Relaxed surfaces of MoW (Pm-3m)

Miller indices refer to the conventional cell with roughly a = 3.2 Å. A slab's termination, or an adsorbate's site, needn't be the most stable one. Unless it was free, the lattice is the bulk crystal's, which may come from another functional.

A (110) slab (7 Mo and 7 W atoms), relaxed in r2SCAN:
14
Lattice="3.1591 0 0 0 4.4677 0 0 0 28.143" pbc="T T F"
Mo 0 0 7.429
W 1.58 2.234 7.477
W 1.58 0 9.585
Mo 0 2.234 9.602
Mo 0 0 11.837
W 1.58 2.234 11.838
W 1.58 0 14.071
Mo 0 2.234 14.071
Mo 0 0 16.306
W 1.58 2.234 16.305
Mo 0 2.234 18.541
W 1.58 0 18.558
Mo 0 0 20.714
W 1.58 2.234 20.666

A (211) slab (12 Mo and 12 W atoms), relaxed in r2SCAN:
24
Lattice="4.4677 0 0 0 5.4717 0 0 0 28.9267" pbc="T T F"
Mo 0 5.429 7.526
W 0 2.657 7.584
W 2.234 0.894 8.638
Mo 2.234 3.622 8.647
W 0 4.601 9.933
Mo 0 1.851 9.953
Mo 2.234 0.012 11.227
W 2.234 2.752 11.224
Mo 0 3.652 12.547
W 0 0.914 12.556
Mo 2.234 1.814 13.82
W 2.234 4.547 13.817
Mo 0 0.01 15.107
W 0 2.749 15.109
W 2.234 0.91 16.371
Mo 2.234 3.644 16.38
Mo 0 1.812 17.7
W 0 4.544 17.702
W 2.234 2.695 18.994
Mo 2.234 5.444 18.974
W 0 0.93 20.289
Mo 0 3.674 20.28
W 2.234 4.639 21.342
Mo 2.234 1.867 21.401

A (111) slab (9 Mo and 9 W atoms), relaxed in r2SCAN with the first 8 atoms held:
18
Lattice="4.4677 0 0 2.2338 3.8691 0 0 0 30.2433" pbc="T T F"
Mo 4.468 2.579 11.93
W 0 0 12.842
Mo 2.234 1.29 13.754
W 4.468 2.579 14.666
Mo 0 0 15.578
W 2.234 1.29 16.49
Mo 4.468 2.579 17.402
W 0 0 18.313
W 0 0 7.658
Mo 2.234 1.29 8.343
W 4.468 2.579 9.026
Mo 0 0 10.114
W 2.234 1.29 10.977
Mo 2.234 1.29 19.257
W 4.468 2.579 20.143
Mo 0 0 21.152
W 2.234 1.29 21.872
Mo 4.468 2.579 22.629

A (210) slab (22 Mo and 22 W atoms), relaxed in r2SCAN:
44
Lattice="6.3182 0 0 0 7.064 0 0 0 30.2808" pbc="T T F"
Mo 0 0.115 7.595
W 1.555 2.097 8.245
W 4.763 2.097 8.245
Mo 0 4.132 8.788
Mo 3.159 4.205 8.825
W 1.572 6.354 9.454
W 4.747 6.354 9.454
Mo 0 1.423 10.249
Mo 3.159 1.385 10.208
W 1.586 3.556 10.895
W 4.732 3.556 10.895
Mo 0 5.66 11.577
Mo 3.159 5.662 11.616
W 1.581 0.71 12.327
W 4.737 0.71 12.327
Mo 0 2.838 13.029
Mo 3.159 2.826 13.019
W 1.583 4.944 13.724
W 4.735 4.944 13.724
Mo 3.159 0 14.439
Mo 0 7.057 14.428
W 1.58 2.119 15.14
W 4.739 2.119 15.14
Mo 0 4.238 15.842
Mo 3.159 4.246 15.853
W 1.576 6.358 16.557
W 4.742 6.358 16.557
Mo 0 1.412 17.261
Mo 3.159 1.4 17.252
W 1.578 3.528 17.954
W 4.74 3.528 17.954
Mo 0 5.64 18.665
Mo 3.159 5.643 18.704
W 1.573 0.682 19.385
W 4.745 0.682 19.385
Mo 3.159 2.815 20.032
Mo 0 2.854 20.073
W 1.587 4.949 20.826
W 4.731 4.949 20.826
Mo 0 0.034 21.456
Mo 3.159 0.106 21.493
W 1.604 2.142 22.036
W 4.714 2.142 22.036
Mo 3.159 4.123 22.686

A (221) slab (30 Mo and 30 W atoms), relaxed in r2SCAN:
60
Lattice="4.4677 0 0 0 13.403 0 0 0 30.5356" pbc="T T F"
W 0 0.873 7.64
Mo 2.234 2.271 8.039
Mo 0 9.024 8.101
W 0 3.769 8.585
W 2.234 10.428 8.57
Mo 2.234 5.222 8.988
Mo 0 11.956 8.973
W 2.234 13.382 9.379
W 0 6.721 9.509
Mo 2.234 8.156 9.948
Mo 0 1.51 10.019
W 2.234 2.97 10.537
W 0 9.675 10.501
Mo 2.234 11.151 11.031
Mo 0 4.479 11.066
W 2.234 5.94 11.56
W 0 12.655 11.557
Mo 2.234 0.735 12.105
Mo 0 7.45 12.094
W 2.234 8.93 12.618
W 0 2.24 12.676
Mo 2.234 3.73 13.182
Mo 0 10.431 13.166
W 0 5.229 13.702
W 2.234 11.921 13.691
Mo 0 0.009 14.226
Mo 2.234 6.709 14.214
W 0 8.2 14.742
W 2.234 1.489 14.756
Mo 0 2.979 15.272
Mo 2.234 9.679 15.263
W 2.234 4.458 15.794
W 0 11.169 15.779
Mo 0 5.95 16.322
Mo 2.234 12.649 16.309
W 0 0.737 16.845
W 2.234 7.43 16.833
Mo 2.234 2.227 17.37
Mo 0 8.929 17.353
W 0 3.729 17.918
W 2.234 10.418 17.859
Mo 2.234 5.208 18.441
Mo 0 11.923 18.431
W 2.234 0.004 18.979
W 0 6.718 18.976
Mo 0 1.508 19.505
Mo 2.234 8.179 19.47
W 2.234 2.984 20.035
W 0 9.689 19.998
Mo 2.234 11.148 20.516
Mo 0 4.502 20.588
W 2.234 5.937 21.027
W 0 12.679 21.157
Mo 0 7.436 21.548
Mo 2.234 0.702 21.563
W 0 2.23 21.965
W 2.234 8.889 21.95
Mo 2.234 3.634 22.435
Mo 0 10.388 22.497
W 2.234 11.786 22.896
